Relaxed crystal structures

CsNiBr3 (P63/mmc), relaxed in r2SCAN:
{"group": "P6_3/mmc", "cell": {"a": 7.574, "c": 6.268}, "sites": [["Cs", "2d", "1/3", "2/3", 0.75], ["Ni", "2a", 0, 0, 0], ["Br", "6h", 0.1545, 0.309, 0.25]]}

Cs2CaNiBr6 (P-6m2), relaxed in r2SCAN:
{"group": "P-6m2", "cell": {"a": 7.717, "c": 13.394}, "sites": [["Cs", "1e", "2/3", "1/3", 0], ["Cs", "1f", "2/3", "1/3", 0.5], ["Cs", "2h", "1/3", "2/3", 0.2325], ["Ni", "2g", 0, 0, 0.118], ["Ca", "2g", 0, 0, 0.3659], ["Br", "3j", 0.1515, -0.1515, 0], ["Br", "6n", -0.1604, 0.1604, 0.2276], ["Br", "3k", 0.1683, -0.1683, 0.5]]}

Cs3NiS3 (C2/m), relaxed in r2SCAN:
{"group": "C2/m", "cell": {"a": 9.119, "b": 13.47, "c": 8.11, "beta": 105.39}, "sites": [["Cs", "4g", 0, 0.2584, 0], ["Cs", "4h", 0, 0.1767, 0.5], ["Cs", "4i", 0.6161, 0, 0.3399], ["Ni", "4i", 0.1553, 0, 0.1473], ["S", "8j", 0.2806, 0.1322, 0.2721], ["S", "4i", 0.0941, 0, 0.858]]}

Cs2Ni(CN)3 (I-4), relaxed in r2SCAN:
{"group": "I-4", "cell": {"a": 9.542, "c": 11.632}, "sites": [["Cs", "8g", 0.2842, 0.1165, 0.4208], ["Ni", "4e", 0, 0, 0.0989], ["C", "4e", 0, 0, 0.2566], ["N", "4e", 0, 0, 0.3574], ["C", "8g", 0.1763, 0.0727, 0.0829], ["N", "8g", 0.2914, 0.1164, 0.0805]]}

K2Ni2(SeO3)3 (R3m), relaxed in r2SCAN:
{"group": "R3m", "cell": {"a": 5.451, "c": 26.508}, "sites": [["K", "3a", "1/3", "2/3", 0.138], ["K", "3a", "1/3", "2/3", -0.1408], ["Ni", "3a", 0, 0, 0.0482], ["Ni", "3a", 0, 0, -0.0622], ["Se", "3a", "2/3", "1/3", 0.0677], ["Se", "3a", "2/3", "1/3", -0.0728], ["Se", "3a", "1/3", "2/3", 0.0185], ["O", "9b", 0.1669, -0.1669, -0.0067], ["O", "9b", -0.1709, 0.1709, 0.0961], ["O", "9b", -0.1751, 0.1751, -0.1044]]}

Cs2CaNiCl6 (P-6m2), relaxed in r2SCAN:
{"group": "P-6m2", "cell": {"a": 7.353, "c": 12.813}, "sites": [["Cs", "1e", "2/3", "1/3", 0], ["Cs", "1f", "2/3", "1/3", 0.5], ["Cs", "2h", "1/3", "2/3", 0.2272], ["Ni", "2g", 0, 0, 0.1171], ["Ca", "2g", 0, 0, 0.3654], ["Cl", "3j", 0.1489, -0.1489, 0], ["Cl", "6n", -0.1571, 0.1571, 0.2259], ["Cl", "3k", 0.1652, -0.1652, 0.5]]}

Cs2NiGeBr6 (P-6m2), relaxed in r2SCAN:
{"group": "P-6m2", "cell": {"a": 7.673, "c": 13.11}, "sites": [["Cs", "1a", 0, 0, 0], ["Cs", "1b", 0, 0, 0.5], ["Cs", "2h", "1/3", "2/3", 0.2443], ["Ni", "2i", "2/3", "1/3", 0.1187], ["Ge", "2i", "2/3", "1/3", 0.3689], ["Br", "3j", 0.5138, 0.4862, 0], ["Br", "3k", 0.4979, 0.5021, 0.5], ["Br", "6n", 0.8258, 0.1742, 0.2336]]}

Cs2PbNiBr6 (P-6m2), relaxed in r2SCAN:
{"group": "P-6m2", "cell": {"a": 7.766, "c": 13.979}, "sites": [["Cs", "1e", "2/3", "1/3", 0], ["Cs", "1f", "2/3", "1/3", 0.5], ["Cs", "2h", "1/3", "2/3", 0.2155], ["Ni", "2g", 0, 0, 0.1141], ["Pb", "2g", 0, 0, 0.3649], ["Br", "3j", 0.1506, -0.1506, 0], ["Br", "6n", -0.1605, 0.1605, 0.2173], ["Br", "3k", 0.1749, -0.1749, 0.5]]}

Cs2HgNiBr6 (P-6m2), relaxed in r2SCAN:
{"group": "P-6m2", "cell": {"a": 7.669, "c": 13.269}, "sites": [["Cs", "1e", "2/3", "1/3", 0], ["Cs", "1f", "2/3", "1/3", 0.5], ["Cs", "2h", "1/3", "2/3", 0.2366], ["Ni", "2g", 0, 0, 0.119], ["Hg", "2g", 0, 0, 0.3706], ["Br", "3j", 0.1525, -0.1525, 0], ["Br", "6n", -0.1596, 0.1596, 0.2318], ["Br", "3k", 0.1689, -0.1689, 0.5]]}

Cs2NiGeBr6 (P-3m1), relaxed in r2SCAN:
{"group": "P-3m1", "cell": {"a": 7.65, "c": 6.58}, "sites": [["Cs", "2d", "1/3", "2/3", 0.2503], ["Ni", "1a", 0, 0, 0], ["Ge", "1b", 0, 0, 0.5], ["Br", "6i", -0.1599, 0.1599, 0.2269]]}

Cs2NiGeBr6 (R3m), relaxed in r2SCAN:
{"group": "R3m", "cell": {"a": 7.725, "c": 38.345}, "sites": [["Cs", "3a", "2/3", "1/3", 0.13], ["Cs", "3a", "1/3", "2/3", 0.0391], ["Cs", "3a", "2/3", "1/3", -0.0461], ["Cs", "3a", "1/3", "2/3", -0.1236], ["Ni", "3a", 0, 0, -0.0032], ["Ni", "3a", 0, 0, -0.0853], ["Ge", "3a", 0, 0, 0.0812], ["Ge", "3a", "1/3", "2/3", 0.1661], ["Br", "9b", 0.171, -0.171, 0.126], ["Br", "9b", -0.1568, 0.1568, 0.0378], ["Br", "9b", 0.1515, -0.1515, -0.0426], ["Br", "9b", -0.158, 0.158, -0.1223]]}
